Relaxed crystal structures

Li2CdCl4 (Cmmm), relaxed in r2SCAN+rVV10:
{"group": "Cmmm", "cell": {"a": 7.261, "b": 10.461, "c": 3.721}, "sites": [["Li", "4e", 0.25, 0.25, 0], ["Cd", "2c", 0.5, 0, 0.5], ["Cl", "4g", 0.2478, 0, 0], ["Cl", "4j", 0, 0.2504, 0.5]]}

Na2CdCl4 (Cmmm), relaxed in r2SCAN+rVV10:
{"group": "Cmmm", "cell": {"a": 7.858, "b": 11.109, "c": 3.879}, "sites": [["Na", "4e", 0.25, 0.25, 0], ["Cd", "2c", 0.5, 0, 0.5], ["Cl", "4g", 0.2694, 0, 0], ["Cl", "4j", 0, 0.2636, 0.5]]}

Li2CdCl4 (P21/m), relaxed in r2SCAN+rVV10:
{"group": "P2_1/m", "cell": {"a": 6.448, "b": 7.483, "c": 6.291, "beta": 92.47}, "sites": [["Cd", "2e", 0.0073, 0.25, -0.0043], ["Li", "2b", 0.5, 0, 0], ["Li", "2e", 0.6715, 0.25, 0.4178], ["Cl", "2e", 0.3509, 0.25, 0.2231], ["Cl", "2e", 0.6571, 0.25, 0.7793], ["Cl", "4f", 0.8371, 0.006, 0.2395]]}

Li2CdCl4 (Pc), relaxed in r2SCAN+rVV10:
{"group": "Pc", "cell": {"a": 6.248, "b": 7.484, "c": 6.512, "beta": 89.53}, "sites": [["Cd", "2a", 0, 0.1236, 0], ["Li", "2a", 0.9983, 0.6275, 0.0007], ["Li", "2a", 0.4302, 0.6254, 0.6718], ["Cl", "2a", 0.2486, 0.1298, 0.3274], ["Cl", "2a", 0.2599, 0.6158, 0.3492], ["Cl", "2a", 0.7851, 0.1337, 0.6671], ["Cl", "2a", 0.796, 0.6143, 0.6771]]}

Li2CdCl4 (P21/m), relaxed in r2SCAN+rVV10:
{"group": "P2_1/m", "cell": {"a": 6.395, "b": 7.567, "c": 6.353, "beta": 89.9}, "sites": [["Cd", "2a", 0, 0, 0], ["Li", "2e", 0.5056, 0.25, -0.0084], ["Li", "2e", 0.1908, 0.25, 0.4048], ["Cl", "2e", 0.8415, 0.25, 0.2416], ["Cl", "2e", 0.1791, 0.25, 0.768], ["Cl", "4f", 0.3351, 0.0062, 0.2247]]}

Li2CdCl4 (Cm), relaxed in r2SCAN+rVV10:
{"group": "Cm", "cell": {"a": 13.958, "b": 3.766, "c": 6.466, "beta": 116.56}, "sites": [["Cd", "2a", 0, 0, 0], ["Li", "2a", 0.5049, 0, 0.5018], ["Li", "2a", 0.7196, 0, 0.378], ["Cl", "2a", 0.1357, 0, 0.4575], ["Cl", "2a", 0.6273, 0, 0.9639], ["Cl", "2a", 0.9032, 0, 0.5529], ["Cl", "2a", 0.3928, 0, 0.0721]]}

Li2CdCl4 (C2), relaxed in r2SCAN+rVV10:
{"group": "C2", "cell": {"a": 12.579, "b": 7.462, "c": 6.478, "beta": 92.32}, "sites": [["Cd", "2a", 0, 0.125, 0], ["Cd", "2b", 0, 0.8568, 0.5], ["Li", "2a", 0, 0.6001, 0], ["Li", "2b", 0, 0.3677, 0.5], ["Li", "4c", 0.2114, 0.1252, 0.6901], ["Cl", "4c", 0.1203, 0.1142, 0.3538], ["Cl", "4c", 0.1075, 0.6056, 0.3273], ["Cl", "4c", 0.1199, 0.8738, 0.8433], ["Cl", "4c", 0.1169, 0.3636, 0.8329]]}
